Relaxed structures from a DFT study of the reaction H2(g) + Cl* → H* + HCl(g) (exchange with a surface group; the molecule's H atom bonds to the surface group's Cl atom, and the rest of the molecule stays on the surface) at a surface Ga atom on otherwise clean GaN(11-20)

They can include metastable forms and reference structures, such as a clean host or a free molecule. Learned potentials proposed many of the starting structures, and made any amorphous part.

A slab (ClGa40H17N40), relaxed in r2SCAN+rVV10 with the first 32 atoms held:
98
Lattice="11.0051 0 0 0 10.3482 0 0 0 27.5" pbc="T T F"
H 3.844 2.071 6
H 9.347 2.071 6
H 1.658 4.658 6
H 7.161 4.658 6
H 3.844 7.245 6
H 9.347 7.245 6
H 1.658 9.832 6
H 7.161 9.832 6
H 1.394 2.281 6.458
H 6.897 2.281 6.458
H 4.109 4.868 6.458
H 9.611 4.868 6.458
H 1.394 7.455 6.458
H 6.897 7.455 6.458
H 4.109 10.042 6.458
H 9.611 10.042 6.458
Ga 0.917 0 7.284
Ga 6.42 0 7.284
N 0.917 1.949 7.284
N 6.42 1.949 7.284
Ga 4.585 2.587 7.284
Ga 10.088 2.587 7.284
N 4.585 4.536 7.284
N 10.088 4.536 7.284
Ga 0.917 5.174 7.284
Ga 6.42 5.174 7.284
N 0.917 7.123 7.284
N 6.42 7.123 7.284
Ga 4.585 7.761 7.284
Ga 10.088 7.761 7.284
N 4.585 9.71 7.284
N 10.088 9.71 7.284
Ga 3.646 0.027 8.867
Ga 9.148 0.026 8.869
N 3.686 1.974 8.891
N 9.189 1.972 8.891
Ga 1.854 2.615 8.87
Ga 7.359 2.62 8.87
N 1.818 4.561 8.893
N 7.309 4.564 8.903
Ga 3.651 5.201 8.871
Ga 9.142 5.2 8.869
N 3.685 7.145 8.891
N 9.189 7.145 8.889
Ga 1.853 7.788 8.87
Ga 7.358 7.785 8.869
N 1.816 9.734 8.89
N 7.318 9.732 8.887
Ga 4.608 2.609 10.45
N 6.434 7.152 10.447
Ga 0.899 0.029 10.456
Ga 6.413 0.029 10.457
N 0.933 1.982 10.456
N 6.443 1.98 10.456
Ga 10.097 2.614 10.462
N 4.577 4.56 10.47
N 10.064 4.564 10.454
Ga 0.894 5.204 10.456
Ga 6.419 5.206 10.505
N 0.929 7.154 10.455
Ga 4.604 7.794 10.452
Ga 10.093 7.787 10.462
N 4.569 9.745 10.452
N 10.069 9.739 10.454
Ga 3.651 5.221 12.044
Ga 3.647 0.018 12.091
Ga 9.154 0.015 12.1
N 3.664 1.976 12.063
N 9.177 1.961 12.074
Ga 1.841 2.613 12.097
Ga 7.365 2.617 12.103
N 1.846 4.56 12.066
N 7.306 4.557 12.114
Ga 9.137 5.184 12.1
N 3.658 7.146 12.058
N 9.168 7.133 12.069
Ga 1.842 7.791 12.094
Ga 7.341 7.763 12.099
N 1.83 9.735 12.063
N 7.343 9.713 12.053
Ga 0.737 0.146 13.447
Ga 6.244 0.101 13.428
Ga 4.778 2.656 13.436
Ga 0.727 5.331 13.423
Ga 4.776 7.908 13.421
Ga 10.265 2.73 13.458
Ga 10.257 7.9 13.452
N 6.43 1.911 13.616
N 4.599 4.535 13.617
N 10.09 4.539 13.621
N 0.933 7.136 13.646
N 6.416 7.138 13.627
N 4.557 9.717 13.639
N 10.077 9.713 13.645
N 0.937 1.957 13.652
Ga 6.473 5.278 13.747
H 4.132 4.794 14.485
Cl 7.187 4.548 15.662

A slab (ClGa40H19N40), relaxed in r2SCAN+rVV10 with the first 32 atoms held:
100
Lattice="11.0051 0 0 0 10.3482 0 0 0 27.5" pbc="T T F"
H 3.844 2.071 6
H 9.347 2.071 6
H 1.658 4.658 6
H 7.161 4.658 6
H 3.844 7.245 6
H 9.347 7.245 6
H 1.658 9.832 6
H 7.161 9.832 6
H 1.394 2.281 6.458
H 6.897 2.281 6.458
H 4.109 4.868 6.458
H 9.611 4.868 6.458
H 1.394 7.455 6.458
H 6.897 7.455 6.458
H 4.109 10.042 6.458
H 9.611 10.042 6.458
Ga 0.917 0 7.284
Ga 6.42 0 7.284
N 0.917 1.949 7.284
N 6.42 1.949 7.284
Ga 4.585 2.587 7.284
Ga 10.088 2.587 7.284
N 4.585 4.536 7.284
N 10.088 4.536 7.284
Ga 0.917 5.174 7.284
Ga 6.42 5.174 7.284
N 0.917 7.123 7.284
N 6.42 7.123 7.284
Ga 4.585 7.761 7.284
Ga 10.088 7.761 7.284
N 4.585 9.71 7.284
N 10.088 9.71 7.284
Ga 3.646 0.026 8.868
Ga 9.148 0.025 8.87
N 3.685 1.973 8.89
N 9.189 1.972 8.891
Ga 1.853 2.615 8.87
Ga 7.36 2.619 8.87
N 1.818 4.56 8.892
N 7.31 4.563 8.904
Ga 3.65 5.201 8.87
Ga 9.143 5.201 8.869
N 3.685 7.145 8.89
N 9.19 7.147 8.89
Ga 1.852 7.788 8.871
Ga 7.36 7.785 8.868
N 1.816 9.733 8.89
N 7.318 9.733 8.887
Ga 4.609 2.609 10.448
N 6.434 7.152 10.447
Ga 0.898 0.028 10.455
Ga 6.414 0.029 10.456
N 0.933 1.981 10.454
N 6.443 1.981 10.457
Ga 10.096 2.613 10.462
N 4.577 4.56 10.468
N 10.063 4.563 10.456
Ga 0.893 5.205 10.454
Ga 6.419 5.206 10.503
N 0.929 7.154 10.454
Ga 4.604 7.794 10.451
Ga 10.092 7.787 10.469
N 4.57 9.745 10.453
N 10.069 9.74 10.456
Ga 3.648 5.223 12.039
Ga 3.645 0.017 12.091
Ga 9.157 0.013 12.104
N 3.663 1.975 12.062
N 9.177 1.963 12.077
Ga 1.839 2.61 12.095
Ga 7.365 2.616 12.103
N 1.845 4.557 12.063
N 7.306 4.557 12.114
Ga 9.137 5.188 12.099
N 3.658 7.146 12.056
N 9.171 7.135 12.072
Ga 1.837 7.792 12.097
Ga 7.343 7.762 12.096
N 1.827 9.736 12.064
N 7.343 9.713 12.053
Ga 0.726 0.145 13.443
Ga 6.241 0.103 13.422
Ga 4.778 2.657 13.432
Ga 0.732 5.335 13.416
Ga 4.776 7.907 13.417
Ga 10.267 2.736 13.458
Ga 10.236 7.887 13.493
N 6.43 1.914 13.618
N 4.596 4.537 13.615
N 10.088 4.547 13.63
N 0.931 7.138 13.643
N 6.419 7.141 13.63
N 4.556 9.716 13.639
N 0.936 1.958 13.653
Ga 6.466 5.28 13.74
N 10.071 9.714 13.653
H 4.126 4.795 14.483
H 9.323 6.659 15.137
H 9.016 7.345 15.241
Cl 7.18 4.549 15.662

A slab (ClGa40H19N40), relaxed in r2SCAN+rVV10 with the first 32 atoms held:
100
Lattice="11.0051 0 0 0 10.3482 0 0 0 27.5" pbc="T T F"
H 3.844 2.071 6
H 9.347 2.071 6
H 1.658 4.658 6
H 7.161 4.658 6
H 3.844 7.245 6
H 9.347 7.245 6
H 1.658 9.832 6
H 7.161 9.832 6
H 1.394 2.281 6.458
H 6.897 2.281 6.458
H 4.109 4.868 6.458
H 9.611 4.868 6.458
H 1.394 7.455 6.458
H 6.897 7.455 6.458
H 4.109 10.042 6.458
H 9.611 10.042 6.458
Ga 0.917 0 7.284
Ga 6.42 0 7.284
N 0.917 1.949 7.284
N 6.42 1.949 7.284
Ga 4.585 2.587 7.284
Ga 10.088 2.587 7.284
N 4.585 4.536 7.284
N 10.088 4.536 7.284
Ga 0.917 5.174 7.284
Ga 6.42 5.174 7.284
N 0.917 7.123 7.284
N 6.42 7.123 7.284
Ga 4.585 7.761 7.284
Ga 10.088 7.761 7.284
N 4.585 9.71 7.284
N 10.088 9.71 7.284
Ga 3.646 0.026 8.867
Ga 9.148 0.026 8.869
N 3.686 1.974 8.89
N 9.189 1.972 8.89
Ga 1.854 2.615 8.869
Ga 7.359 2.62 8.87
N 1.819 4.561 8.893
N 7.309 4.564 8.904
Ga 3.651 5.202 8.871
Ga 9.142 5.2 8.869
N 3.686 7.146 8.891
N 9.189 7.145 8.889
Ga 1.854 7.788 8.87
Ga 7.358 7.785 8.869
N 1.816 9.734 8.89
N 7.319 9.732 8.887
Ga 4.609 2.609 10.449
N 6.435 7.152 10.447
Ga 0.899 0.029 10.455
Ga 6.413 0.028 10.456
N 0.933 1.982 10.456
N 6.443 1.98 10.456
Ga 10.097 2.614 10.462
N 4.577 4.56 10.469
N 10.063 4.564 10.454
Ga 0.894 5.204 10.454
Ga 6.419 5.206 10.505
N 0.928 7.154 10.455
Ga 4.604 7.794 10.455
Ga 10.092 7.788 10.462
N 4.57 9.745 10.452
N 10.07 9.739 10.454
Ga 3.651 5.223 12.042
Ga 3.65 0.017 12.091
Ga 9.153 0.015 12.1
N 3.664 1.975 12.062
N 9.177 1.961 12.074
Ga 1.842 2.613 12.095
Ga 7.365 2.616 12.103
N 1.845 4.56 12.065
N 7.306 4.557 12.115
Ga 9.136 5.185 12.1
N 3.659 7.147 12.06
N 9.169 7.133 12.07
Ga 1.843 7.791 12.092
Ga 7.338 7.762 12.102
N 1.83 9.734 12.063
N 7.343 9.713 12.053
Ga 0.737 0.148 13.445
Ga 6.241 0.1 13.426
Ga 4.78 2.654 13.434
Ga 0.725 5.33 13.42
Ga 4.765 7.903 13.44
Ga 10.265 2.73 13.457
Ga 10.258 7.9 13.451
N 6.432 1.911 13.617
N 4.598 4.532 13.613
N 10.088 4.54 13.623
N 6.413 7.14 13.627
N 4.554 9.72 13.641
N 10.078 9.713 13.645
N 0.938 1.959 13.652
Ga 6.469 5.281 13.746
N 0.937 7.136 13.652
H 4.13 4.79 14.481
H 3.122 7.134 15.208
H 3.785 7.05 15.556
Cl 7.168 4.554 15.67

A slab (ClGa40H19N40), relaxed in r2SCAN+rVV10 with the first 32 atoms held:
100
Lattice="11.0051 0 0 0 10.3482 0 0 0 27.5" pbc="T T F"
H 3.844 2.071 6
H 9.347 2.071 6
H 1.658 4.658 6
H 7.161 4.658 6
H 3.844 7.245 6
H 9.347 7.245 6
H 1.658 9.832 6
H 7.161 9.832 6
H 1.394 2.281 6.458
H 6.897 2.281 6.458
H 4.109 4.868 6.458
H 9.611 4.868 6.458
H 1.394 7.455 6.458
H 6.897 7.455 6.458
H 4.109 10.042 6.458
H 9.611 10.042 6.458
Ga 0.917 0 7.284
Ga 6.42 0 7.284
N 0.917 1.949 7.284
N 6.42 1.949 7.284
Ga 4.585 2.587 7.284
Ga 10.088 2.587 7.284
N 4.585 4.536 7.284
N 10.088 4.536 7.284
Ga 0.917 5.174 7.284
Ga 6.42 5.174 7.284
N 0.917 7.123 7.284
N 6.42 7.123 7.284
Ga 4.585 7.761 7.284
Ga 10.088 7.761 7.284
N 4.585 9.71 7.284
N 10.088 9.71 7.284
Ga 3.646 0.027 8.867
Ga 9.148 0.026 8.869
N 3.686 1.974 8.891
N 9.189 1.972 8.89
Ga 1.854 2.615 8.87
Ga 7.359 2.62 8.87
N 1.818 4.561 8.893
N 7.309 4.564 8.903
Ga 3.651 5.201 8.871
Ga 9.142 5.2 8.869
N 3.685 7.145 8.891
N 9.189 7.145 8.889
Ga 1.853 7.788 8.87
Ga 7.358 7.785 8.869
N 1.816 9.734 8.89
N 7.318 9.732 8.887
N 6.434 7.152 10.447
Ga 0.899 0.029 10.456
Ga 6.413 0.029 10.456
N 0.933 1.981 10.456
N 6.443 1.98 10.456
Ga 4.608 2.609 10.45
Ga 10.097 2.614 10.462
N 4.577 4.56 10.47
N 10.064 4.564 10.454
Ga 0.894 5.204 10.456
Ga 6.419 5.206 10.505
N 0.929 7.154 10.455
Ga 4.604 7.794 10.452
Ga 10.093 7.787 10.462
N 4.569 9.745 10.452
N 10.069 9.739 10.454
Ga 3.652 5.221 12.044
Ga 3.647 0.018 12.091
Ga 9.154 0.015 12.1
N 3.664 1.976 12.063
N 9.177 1.961 12.074
Ga 1.841 2.613 12.097
Ga 7.365 2.617 12.103
N 1.846 4.56 12.066
N 7.307 4.557 12.113
Ga 9.137 5.184 12.1
N 3.658 7.146 12.058
N 9.168 7.133 12.069
Ga 1.842 7.791 12.094
Ga 7.341 7.763 12.099
N 1.83 9.735 12.063
N 7.343 9.713 12.053
Ga 0.737 0.146 13.448
Ga 6.244 0.101 13.428
Ga 4.778 2.656 13.437
Ga 0.728 5.331 13.423
Ga 4.776 7.907 13.421
Ga 10.265 2.73 13.458
Ga 10.257 7.9 13.452
N 6.43 1.911 13.616
N 4.6 4.535 13.616
N 10.09 4.539 13.621
N 0.933 7.136 13.646
N 6.416 7.138 13.627
N 4.557 9.717 13.639
N 10.077 9.713 13.645
N 0.937 1.957 13.652
Ga 6.473 5.278 13.747
H 4.133 4.794 14.485
Cl 7.19 4.547 15.66
H 2.74 6.167 19.38
H 3.172 5.724 19.788

A slab (Ga40H18N40), relaxed in r2SCAN+rVV10 with the first 32 atoms held:
98
Lattice="11.0051 0 0 0 10.3482 0 0 0 27.5" pbc="T T F"
H 3.844 2.071 6
H 9.347 2.071 6
H 1.658 4.658 6
H 7.161 4.658 6
H 3.844 7.245 6
H 9.347 7.245 6
H 1.658 9.832 6
H 7.161 9.832 6
H 1.394 2.281 6.458
H 6.897 2.281 6.458
H 4.109 4.868 6.458
H 9.611 4.868 6.458
H 1.394 7.455 6.458
H 6.897 7.455 6.458
H 4.109 10.042 6.458
H 9.611 10.042 6.458
Ga 0.917 0 7.284
Ga 6.42 0 7.284
N 0.917 1.949 7.284
N 6.42 1.949 7.284
Ga 4.585 2.587 7.284
Ga 10.088 2.587 7.284
N 4.585 4.536 7.284
N 10.088 4.536 7.284
Ga 0.917 5.174 7.284
Ga 6.42 5.174 7.284
N 0.917 7.123 7.284
N 6.42 7.123 7.284
Ga 4.585 7.761 7.284
Ga 10.088 7.761 7.284
N 4.585 9.71 7.284
N 10.088 9.71 7.284
Ga 3.646 0.026 8.867
Ga 9.147 0.026 8.869
N 3.686 1.973 8.89
N 9.189 1.972 8.89
Ga 1.854 2.616 8.869
Ga 7.358 2.621 8.871
N 1.819 4.561 8.893
N 7.308 4.564 8.903
Ga 3.651 5.201 8.872
Ga 9.141 5.199 8.87
N 3.685 7.145 8.89
N 9.189 7.145 8.889
Ga 1.854 7.787 8.87
Ga 7.357 7.785 8.87
N 1.816 9.734 8.89
N 7.319 9.732 8.887
Ga 4.61 2.611 10.447
N 6.434 7.154 10.448
Ga 0.9 0.029 10.455
Ga 6.413 0.027 10.457
N 0.934 1.981 10.456
N 6.443 1.978 10.459
Ga 10.098 2.615 10.459
N 4.576 4.561 10.469
N 10.066 4.565 10.455
Ga 0.896 5.205 10.455
Ga 6.419 5.207 10.51
N 0.929 7.155 10.456
Ga 4.605 7.793 10.451
Ga 10.093 7.787 10.461
N 4.569 9.744 10.452
N 10.07 9.739 10.454
Ga 3.659 5.222 12.05
Ga 3.65 0.015 12.091
Ga 9.152 0.016 12.097
N 3.668 1.973 12.061
N 9.176 1.961 12.072
Ga 1.846 2.614 12.094
Ga 7.364 2.627 12.101
N 1.846 4.561 12.068
N 7.304 4.561 12.106
Ga 9.129 5.183 12.097
N 3.66 7.147 12.059
N 9.168 7.133 12.069
Ga 1.844 7.79 12.095
Ga 7.336 7.756 12.107
N 1.831 9.734 12.064
N 7.342 9.713 12.056
Ga 0.738 0.148 13.443
Ga 6.246 0.111 13.428
Ga 4.781 2.666 13.429
Ga 10.27 2.73 13.446
Ga 0.72 5.329 13.419
Ga 4.789 7.902 13.418
Ga 10.258 7.904 13.444
N 6.437 1.925 13.633
N 4.6 4.539 13.623
N 10.078 4.538 13.633
N 0.931 7.134 13.647
N 6.419 7.122 13.633
N 4.563 9.714 13.638
N 10.077 9.717 13.646
N 0.941 1.96 13.651
Ga 6.524 5.25 13.816
H 4.106 4.797 14.477
H 7.104 4.637 15.108
